Relaxed structures: OsTa on amorphous SiO2

The learned potential PET-MAD made the oxide and the electrode by melting and quenching. DFT then relaxed the atoms toward forces of 0.1 eV/Å.

A periodic stack of oxide and electrode (O68Os38Si34Ta37), relaxed in r2SCAN:
177
Lattice="10.5 0 0 0 10.5 0 0 0 24.8619" pbc="T T T"
Si 3.91 5.781 0.225
O 2.997 4.432 0.361
Si 6.641 4.843 0.461
O 5.399 9.474 0.534
O 9.066 2.643 0.664
O 7.976 9.882 0.713
Si 4.09 10.454 0.681
O 0.649 5.413 0.817
Si 0.316 6.991 0.882
O 5.305 5.542 0.992
O 3.21 6.973 1.018
O 2.788 9.57 1.03
O 9.202 7.06 1.066
O 1.019 2.752 1.234
Si 1.664 4.249 1.28
O 7.779 4.784 1.628
O 4.267 1.014 1.891
Si 10.09 2.246 1.888
Si 2.672 8.208 1.871
O 9.91 0.615 2.049
O 1.098 7.831 2.054
Si 8.521 6.103 2.188
Si 8.411 10.479 2.163
O 7.444 1.179 2.643
O 1.948 4.508 2.831
O 5.636 3.041 2.916
O 7.351 6.889 2.962
Si 4.475 1.921 3.202
O 9.769 5.904 3.211
O 3.602 8.45 3.173
O 9.843 2.916 3.328
O 8.265 9.331 3.299
Si 6.791 2.173 3.737
O 3.086 2.376 3.832
Si 7.52 8.092 4.002
Si 2.236 3.721 4.209
O 5.475 1.235 4.413
O 5.975 8.337 4.472
Si 4.341 8.448 4.597
O 7.799 2.942 4.66
Si 9.945 6.216 4.786
O 3.159 4.812 4.947
Si 9.557 3.137 5.022
O 0.947 3.328 5.123
O 8.808 7.515 5.055
O 0.984 6.392 5.247
O 9.238 4.885 5.425
O 3.513 7.333 5.475
O 3.988 9.688 5.583
Si 2.563 5.99 5.905
Ta 5.067 0.641 6.597
Ta 8.434 8.21 7.087
Os 7.489 0.28 7.235
Os 1.483 2.607 7.346
Ta 8.085 5.002 7.354
Os 9.298 2.546 7.459
Ta 3.48 8.442 7.474
Os 6.163 6.669 7.59
Ta 10.14 0.173 7.81
Os 6.731 2.704 7.84
Os 4.065 2.678 7.852
Ta 0.776 4.917 8.057
Os 3.345 5.672 8.109
Ta 6.027 9.149 8.496
Ta 2.558 0.711 8.585
Os 1.197 8.863 8.573
Os 9.982 6.952 8.684
Ta 5.609 4.608 9.249
Os 8.59 9.3 9.575
Ta 0.214 2.5 9.709
Ta 7.915 1.378 9.834
Os 8.298 4.042 9.757
Ta 7.555 6.79 9.754
Os 4.769 7.101 9.902
Ta 2.822 3.673 10.034
Ta 5.001 1.476 10.094
Ta 2.157 6.803 10.092
Ta 3.53 9.379 10.421
Os 0.139 4.915 10.585
Ta 0.395 10.419 10.67
Os 6.169 9.462 11.03
Ta 10.04 7.65 11.233
Os 2.546 1.359 11.398
Os 6.401 3.22 11.483
Os 3.79 5.197 11.758
Os 6.41 5.853 11.865
Os 9.15 2.431 12.134
Os 8.746 10.076 12.089
Os 1.74 8.899 12.296
Os 4.3 7.815 12.435
Ta 6.654 0.914 12.6
Ta 8.96 5.328 12.602
Ta 1.086 3.324 12.715
Os 1.479 6.265 12.652
Ta 4.228 2.841 12.936
Ta 7.308 7.998 13.026
Os 0.502 0.613 13.296
Ta 3.621 10.342 13.41
Ta 10.184 8.402 13.945
Ta 7.18 3.441 14.063
Os 2.921 4.694 14.347
Ta 5.222 6.02 14.301
Ta 8.635 0.637 14.706
Ta 2.698 7.767 14.72
Os 5.512 8.892 14.703
Os 5.462 1.287 14.834
Os 8.187 6.195 14.827
Os 2.506 1.847 14.866
Ta 0.396 5.453 14.933
Os 10.263 2.7 15.027
Os 8.108 8.771 15.685
Ta 0.934 10.389 15.733
Ta 4.523 3.239 16.082
Os 3.503 10.098 16.055
Os 7.627 2.536 16.293
Os 6.307 5.117 16.422
Os 10.413 7.52 16.465
Os 1.652 3.809 16.591
Os 9.086 4.591 16.709
Ta 3.407 5.726 16.747
Ta 6.609 10.464 16.762
Ta 5.312 7.867 16.938
Os 2.337 8.033 17.133
Ta 8.007 6.662 17.712
Ta 0.672 5.602 17.967
O 7.109 0.104 18.784
O 9.372 1.431 19.256
Si 6.368 9.025 19.296
O 1.711 1.621 19.458
O 7.331 6.194 19.468
Si 7.864 1.163 19.8
O 4.418 2.227 19.766
O 7.033 2.54 19.85
Si 0.208 1.695 20.113
O 1.19 5.488 20.065
O 7.672 8.594 20.377
Si 3.003 1.865 20.45
O 5.471 4.566 20.465
Si 5.642 2.969 20.559
O 5.6 9.67 20.688
O 0.038 3.19 20.805
Si 6.548 5.747 20.785
O 0.232 0.562 21.237
O 2.591 3.248 21.249
Si 1.27 4.151 21.165
O 3.152 6.872 21.19
O 7.809 0.496 21.285
Si 1.613 6.52 21.348
O 3.238 0.643 21.469
Si 7.027 9.572 21.528
O 5.707 6.936 21.568
O 0.728 7.806 21.671
O 7.663 5.081 21.765
O 5.605 2.506 22.13
Si 4.286 7.264 22.289
O 1.336 5.249 22.373
O 3.931 8.801 22.731
Si 0.238 0.289 22.808
O 9.107 6.962 22.829
Si 3.201 10.262 22.82
O 8.053 2.462 23.038
Si 10.289 8.018 23.004
Si 8.436 5.534 23.099
O 6.922 9.228 23.117
O 9.723 9.538 23.072
O 1.644 10.126 23.213
O 10.472 1.713 23.542
Si 6.508 2.376 23.462
O 9.52 4.397 23.573
O 4.137 6.259 23.557
Si 9.333 2.812 23.937
O 3.818 0.595 24.076
O 7.301 5.803 24.207
O 6.379 0.998 24.25
O 0.663 7.665 24.315
O 6.187 3.487 24.587
Si 6.714 9.966 24.56

A periodic stack of oxide and electrode (O68Os38Si34Ta37), relaxed in r2SCAN:
177
Lattice="10.5 0 0 0 10.5 0 0 0 26.8052" pbc="T T T"
O 6.006 4.967 0.232
Si 3.985 8.099 0.566
Si 5.815 3.432 0.722
O 9.962 3.544 0.85
Si 0.798 4.485 0.896
Si 6.481 6.364 0.919
O 7.304 2.848 0.953
O 7.907 9.683 0.992
O 2.141 3.627 1.218
O 5.145 7.21 1.26
Si 8.746 2.861 1.702
O 3.409 9.108 1.683
O 3.112 1.244 1.786
O 9.133 1.322 2.009
O 4.749 3.387 1.956
O 0.546 5.621 2.022
Si 3.219 2.823 2.124
O 7.384 5.987 2.211
Si 8.466 10.376 2.334
Si 2.996 10.357 2.623
O 9.541 9.359 2.957
O 8.5 3.704 3.065
O 1.492 10.116 3.122
O 7.262 0.063 3.4
Si 8.015 5.194 3.483
Si 0.411 6.087 3.57
O 2.842 3.052 3.681
O 0.843 7.627 3.737
Si 0.389 9.172 3.818
O 3.923 0.038 3.933
O 9.353 5.936 4.031
O 5.436 7.367 4.263
O 1.46 5.195 4.421
O 6.819 5.086 4.585
Si 2.712 4.243 4.752
O 4.123 5.05 4.814
Si 7.24 0.085 5.031
Si 5.475 5.889 4.989
O 0.147 9.6 5.352
Si 4.363 0.208 5.472
O 8.622 0.752 5.534
O 5.863 0.857 5.455
O 7.063 9.038 5.59
Si 5.695 8.164 5.696
O 0.741 1.58 5.968
O 4.495 9.181 6.083
Si 10.108 0.414 6.162
O 2.451 3.549 6.204
O 3.317 0.976 6.459
O 5.628 6.666 6.487
Si 1.979 2.054 6.988
O 9.932 0.157 7.728
Ta 2.52 4.748 8.056
Os 0.801 6.565 8.075
Os 4.735 5.857 8.555
Ta 3.792 0.534 8.744
Os 6.172 9.832 8.715
Os 4.756 3.283 8.999
Os 2.029 2.318 9.307
Ta 10.28 1.162 9.387
Ta 9.151 6.401 9.527
Os 6.752 7.362 9.475
Os 0.189 8.663 9.479
Os 8.883 3.396 9.809
Ta 2.548 7.256 9.796
Ta 6.385 1.549 9.894
Os 1.024 4.96 10.219
Ta 8.164 9.374 10.286
Ta 6.601 4.536 10.436
Os 2.29 9.973 10.705
Ta 3.476 4.346 10.911
Ta 4.943 9.435 10.937
Os 4.815 6.76 11.028
Os 4 1.59 11.102
Os 10.161 10.394 11.604
Ta 0.39 7.48 11.68
Ta 8.456 1.992 11.827
Ta 9.452 4.853 11.813
Ta 1.294 1.966 12.04
Ta 7.301 7.063 12.023
Os 6.013 3.063 12.502
Os 2.949 8.035 12.463
Os 5.999 0.481 12.791
Ta 1.488 4.707 13.177
Ta 8.135 9.498 13.174
Os 3.327 0.182 13.377
Ta 3.733 2.908 13.418
Os 7.491 4.894 13.437
Ta 4.639 5.734 13.394
Os 5.309 8.398 13.505
Ta 1.025 9.525 13.737
Os 9.854 3.407 13.877
Os 9.846 0.913 14.178
Ta 9.715 6.789 14.247
Os 2.103 6.839 14.489
Ta 7.423 1.777 14.703
Ta 1.662 2.155 15.132
Ta 6.98 7.054 15.09
Os 5.762 4.093 15.371
Os 3.075 4.484 15.431
Os 6.092 9.979 15.393
Ta 3.388 8.981 15.529
Ta 4.664 1.709 15.83
Ta 8.424 4.616 15.832
Ta 8.758 9.454 15.806
Os 4.552 6.654 15.942
Os 0.493 4.883 15.978
Os 0.559 8.088 16.243
Os 0.618 0.126 16.505
Ta 9.483 2.022 16.938
Ta 2.261 6.4 17.291
Os 7.041 2.925 17.355
Ta 9.197 6.959 17.364
Os 2.691 1.484 17.459
Os 7.377 0.393 17.617
Os 4.676 9.97 17.626
Os 6.547 5.765 17.735
Ta 4.371 4.196 17.814
Ta 6.774 8.353 17.8
Ta 1.329 3.574 17.929
Os 2.233 9.292 17.927
Os 5.147 1.748 18.49
Os 4.27 7.482 18.465
Ta 9.549 9.71 18.47
Ta 8.525 4.398 18.743
O 9.829 6.043 19.208
Os 6.31 3.723 19.84
Si 2.48 8.149 19.944
Ta 5.328 5.942 20.058
O 0.835 4.371 20.41
O 9.976 9.309 20.399
O 1.474 1.728 20.452
Si 0.229 5.95 20.544
O 1.411 7.031 20.717
O 2.572 9.515 20.99
Si 0.693 2.943 21.211
O 9.624 2.606 21.325
Si 2.057 0.478 21.418
O 7.037 2.56 21.728
O 9.658 5.932 21.792
Si 9.94 9.781 21.922
O 8.581 0.196 22.032
Si 8.489 1.772 22.1
O 4.542 6.545 22.106
O 0.723 0.206 22.337
O 3.187 1.336 22.267
O 7.244 7.119 22.521
O 3.776 4.084 22.619
O 1.345 3.144 22.699
Si 8.483 6.08 22.887
Si 2.884 2.749 23.02
Si 5.752 7.165 23.134
O 9.881 8.667 23.098
O 7.685 4.722 23.194
Si 7.132 3.241 23.269
Si 4.018 5.49 23.366
O 5.323 8.623 23.627
O 8.36 2.245 23.675
O 5.804 3.054 24.11
O 5.363 5.973 24.212
O 2.777 5.809 24.329
O 9.143 6.544 24.287
Si 10.001 7.905 24.514
O 5.034 0.554 24.6
O 3.28 2.512 24.578
O 1.017 7.549 24.915
Si 4.803 2.096 24.957
Si 5.464 9.553 24.953
O 7.009 9.529 25.376
Si 1.942 6.421 25.596
O 9.399 8.706 25.787
O 4.555 8.983 26.145
O 1.064 5.242 26.287
O 5.089 2.445 26.481
Si 7.938 8.788 26.465
O 2.876 7.095 26.736
O 7.386 7.284 26.744

A periodic stack of oxide and electrode (O68Os38Si34Ta37), relaxed in r2SCAN:
177
Lattice="10.5 0 0 0 10.5 0 0 0 27.7066" pbc="T T T"
O 5.163 1.299 0.221
O 8.124 8.192 0.947
Si 9.585 7.494 0.969
O 2.971 0.237 1.132
Si 6.625 8.705 1.207
O 10.495 8.685 1.532
Si 5.666 1.124 1.734
O 9.811 6.169 1.905
O 6.416 10.205 1.905
O 6.046 7.54 2.155
O 6.307 2.527 2.336
O 0.868 0.397 2.399
O 1.888 5.893 2.521
O 4.071 4.222 2.554
Si 2.49 0.666 2.672
O 4.302 1.473 2.744
Si 10.399 9.698 2.757
Si 0.346 5.576 3.015
Si 4.933 2.991 3.145
O 8.923 10.286 3.21
O 0.251 3.969 3.276
Si 3.22 5.412 3.315
O 2.062 2.058 3.553
O 4.245 6.594 3.686
Si 5.757 7.176 3.676
O 2.985 9.97 3.699
O 0.416 8.869 4.055
Si 0.688 2.688 4.179
O 9.797 1.885 4.434
O 6.771 6.121 4.419
O 10.475 6.249 4.436
O 5.937 8.545 4.527
Si 8.774 0.633 4.608
O 5.154 3.253 4.707
O 2.637 4.833 4.689
O 7.219 1.017 4.986
Si 3.252 9.978 5.299
O 4.391 0.665 5.449
Si 0.339 9.304 5.594
O 1.161 3.004 5.777
O 9.468 10.183 5.771
Si 5.926 0.821 6.002
Si 7.09 6.023 6.035
Si 10.316 6.325 6.041
O 3.938 8.684 6.035
O 1.731 10.092 5.962
Si 2.129 4.316 6.124
Si 5.572 8.573 6.125
Si 5.123 3.607 6.295
O 8.707 6.048 6.296
O 0.231 7.906 6.469
O 6.289 4.695 6.57
O 1.036 5.413 6.656
O 3.601 3.953 6.806
O 6.291 7.267 6.756
O 6.207 9.925 6.769
O 5.71 2.181 6.963
Ta 10.499 2.093 7.877
Os 8.478 3.372 8.412
Os 9.194 0.043 8.581
Ta 0.844 8.575 8.631
Ta 6.211 2.022 9.21
Ta 2.432 1.97 9.717
Os 2.799 9.71 9.742
Os 0.405 3.578 9.838
Os 0.694 6.318 9.789
Os 8.842 5.391 10.036
Ta 3.125 7.142 10.044
Ta 9.034 8.008 10.071
Ta 5.891 8.265 10.326
Ta 0.287 0.227 10.489
Os 4.992 0.301 10.513
Os 7.585 10.361 10.462
Ta 8.727 2.302 10.604
Os 4.313 3.131 10.887
Os 6.731 3.991 10.926
Os 2.193 4.778 11.38
Os 4.764 5.673 11.443
Os 7.259 6.531 11.592
Ta 1.152 8.262 11.754
Ta 2.905 0.572 12.17
Os 3.944 8.563 12.159
Ta 0.581 2.59 12.313
Ta 10.189 5.754 12.27
Ta 6.035 1.753 12.37
Os 9.04 8.673 12.468
Os 8.677 0.755 12.723
Os 6.467 9.412 12.654
Ta 8.564 3.63 13.212
Ta 3.43 3.422 13.313
Os 0.447 10.322 13.303
Ta 2.904 6.407 13.359
Ta 5.963 4.71 13.574
Os 8.05 6.836 13.943
Os 5.423 7.26 13.871
Os 4.66 10.385 14.265
Os 2.155 1.467 14.443
Ta 0.992 4.451 14.524
Ta 2.377 9.093 14.472
Ta 0.186 7.481 14.62
Ta 7.303 0.962 14.8
Os 10.036 2.168 14.92
Os 4.79 2.251 15.267
Os 6.871 8.952 15.347
Os 9.143 5.101 15.456
Ta 9.72 9.999 15.713
Ta 4.346 4.984 15.89
Os 2.187 6.445 15.994
Ta 7.113 3.502 16.107
Os 6.659 6.245 16.098
Ta 4.38 8.082 16.195
Os 3.238 0.174 16.547
Ta 2.394 2.936 16.456
Os 8.924 7.687 16.61
Ta 5.854 0.37 17.138
Os 8.43 1.29 17.241
Os 0.772 0.957 17.277
Ta 10.074 3.355 17.391
Ta 1.402 8.818 17.509
Ta 0.279 6.148 17.599
Os 4.879 3.046 17.943
Os 6.33 8.149 17.925
Os 8.162 5.287 18.061
Os 3.359 6.716 18.35
Ta 5.598 5.508 18.444
Ta 8.353 9.57 18.431
Os 4.102 9.149 18.581
Ta 2.587 4.332 18.735
Ta 3.495 1.198 18.84
Ta 7.406 2.999 18.81
Ta 0.826 1.881 19.559
Os 0.123 4.313 19.582
Si 0.827 8.831 20.294
O 8.329 9.737 20.38
O 0.643 0.072 20.875
O 7.473 7.347 21.176
O 2.185 8.541 21.226
O 10.118 8.182 21.322
Si 8.535 8.577 21.468
O 5.617 5.421 21.694
O 3.067 6.052 21.665
O 4.829 7.956 21.773
Si 6.126 6.965 21.976
Si 3.23 7.643 22.012
O 1.327 2.107 22.102
O 3.581 3.561 22.246
Si 0.834 0.569 22.41
Si 4.162 5.07 22.354
Si 2.215 3.142 23.01
O 8.115 9.037 23.004
O 10.062 0.457 23.456
O 1.339 4.438 23.462
O 1.802 10.255 23.464
O 6.511 7.062 23.56
O 2.952 7.715 23.63
O 4.269 5.462 23.942
Si 7.289 8.32 24.205
O 2.575 2.341 24.366
Si 0.573 10.248 24.585
Si 3.493 6.659 24.734
O 10.319 6.045 24.905
Si 1.064 5.003 24.974
O 6.183 9.246 24.985
O 0.215 8.79 25.167
O 8.326 7.765 25.318
O 2.298 5.899 25.532
Si 9.875 7.449 25.609
O 0.83 0.864 25.747
Si 1.745 2.227 25.753
O 4.363 7.486 25.812
O 0.92 3.641 25.903
Si 5.071 8.905 26.128
O 3.955 10.086 26.361
O 2.836 2 26.918
O 10.052 7.156 27.185
Si 3.685 0.744 27.476
O 5.825 8.74 27.543
